Relaxed structures: Ge/In0.0625Al0.8125Ga0.125As on GaAs(110)

Each layer is strained to the substrate's lattice, and an alloy is one quasirandom cell.

A superlattice of the two layers (Al26As32Ga4Ge64In2), relaxed in r2SCAN:
128
Lattice="7.9917 0 0 0 11.302 0 0 0 32.1486" pbc="T T T"
Ge 1.999 4.262 0.944
Ge 1.997 9.92 0.946
Ge 5.996 9.92 0.948
Ge 0 0.027 1.044
Ge 3.997 0.026 1.023
Ge 5.994 4.271 0.957
Ge 0.005 5.677 1.02
Ge 3.992 5.678 1.027
Ge 0.003 1.514 2.984
Ge 3.994 1.511 2.975
Ge 1.999 2.93 2.991
Ge 5.994 2.922 2.992
Ge 3.998 7.163 2.979
Ge 7.991 7.163 2.975
Ge 1.999 8.576 2.985
Ge 5.994 8.578 2.987
Ge 0.001 0.089 4.974
Ge 3.995 0.088 4.974
Ge 1.999 4.328 4.994
Ge 5.993 4.328 4.992
Ge 0 5.741 4.974
Ge 3.996 5.741 4.974
Ge 1.998 9.975 4.991
Ge 5.994 9.976 4.993
Ge 0 1.505 6.968
Ge 3.995 1.502 6.977
Ge 1.998 2.918 6.992
Ge 5.993 2.917 6.991
Ge 0 7.152 6.979
Ge 3.996 7.152 6.974
Ge 1.998 8.565 6.992
Ge 5.993 8.566 6.993
Ge 0 0.09 8.958
Ge 3.995 0.09 8.979
Ge 1.998 4.327 8.995
Ge 5.993 4.327 8.994
Ge 0 5.742 8.983
Ge 3.996 5.743 8.975
Ge 1.996 9.98 8.991
Ge 5.995 9.98 8.991
Ge 0 1.494 10.953
Ge 3.995 1.496 10.982
Ge 1.996 2.909 10.994
Ge 5.995 2.909 10.994
Ge -0.001 7.154 10.985
Ge 3.995 7.167 10.964
Ge 1.994 8.573 10.998
Ge 5.996 8.573 10.998
Ge -0.001 0.097 12.952
Ge 3.995 0.102 12.994
Ge 2.008 4.346 12.981
Ge 5.983 4.347 12.981
Ge -0.001 5.746 12.987
Ge 3.995 5.758 12.95
Ge 1.999 9.984 13.008
Ge 5.991 9.984 13.008
Ge -0.001 1.528 14.916
Ge 2.022 2.883 14.941
Ge 5.969 2.883 14.941
Ge 2.017 8.473 14.949
Ge 5.974 8.473 14.949
Ge 3.995 1.436 15.043
Ge 3.995 7.047 15.013
Ge -0.001 7.088 15.03
As 1.992 4.183 17.036
As 5.999 4.184 17.037
Ga 0 5.631 16.99
Al 3.995 5.605 17.015
As 2.081 9.75 17.042
As 5.909 9.75 17.041
Al 3.995 11.254 17.019
In 7.991 11.293 16.971
Al 2.008 2.755 19.049
As 3.995 1.323 19.057
Al 5.982 2.754 19.05
As 3.996 6.948 19.068
As 7.991 6.968 19.059
Al 2.008 8.359 19.054
Al 5.983 8.358 19.052
As 7.991 1.399 19.151
As 2.008 4.171 21.046
As 5.982 4.174 21.044
As 1.998 9.801 21.047
As 5.993 9.799 21.046
Al 0 5.566 21.065
Al 3.994 5.568 21.07
Al 3.997 11.22 21.065
Al 7.989 11.216 21.067
As 0.003 1.399 22.993
Al 2.012 2.768 23.048
Ga 5.98 2.766 23.049
Al 2.01 8.372 23.048
Al 5.981 8.371 23.047
As 3.992 1.324 23.076
As 0 6.977 23.071
As 3.996 6.954 23.07
As 2.001 4.147 25.075
As 5.991 4.148 25.079
Ga 0 5.566 25.083
Al 3.995 5.567 25.091
As 2.096 9.717 25.076
As 5.898 9.715 25.076
In 0 11.228 25.121
Al 3.999 11.221 25.088
As 3.997 1.331 27.098
Al 2.016 2.773 27.105
Al 5.978 2.771 27.109
As 3.997 6.94 27.127
As 0.001 6.974 27.101
Al 2.015 8.364 27.098
Al 5.979 8.363 27.096
As 0.001 1.42 27.242
As 2.005 4.165 29.109
As 5.988 4.163 29.113
Al 3.998 5.563 29.143
Al 7.991 5.56 29.108
As 1.999 9.805 29.08
As 5.995 9.8 29.078
Al 4 11.215 29.104
Al 7.989 11.212 29.151
As 4.001 1.359 31.099
As 7.988 1.357 31.132
Al 1.998 2.78 31.127
As 0.001 7.016 31.096
As 3.996 7.027 31.115
Al 1.996 8.447 31.122
Al 5.997 8.446 31.123
Ga 5.995 2.802 31.161
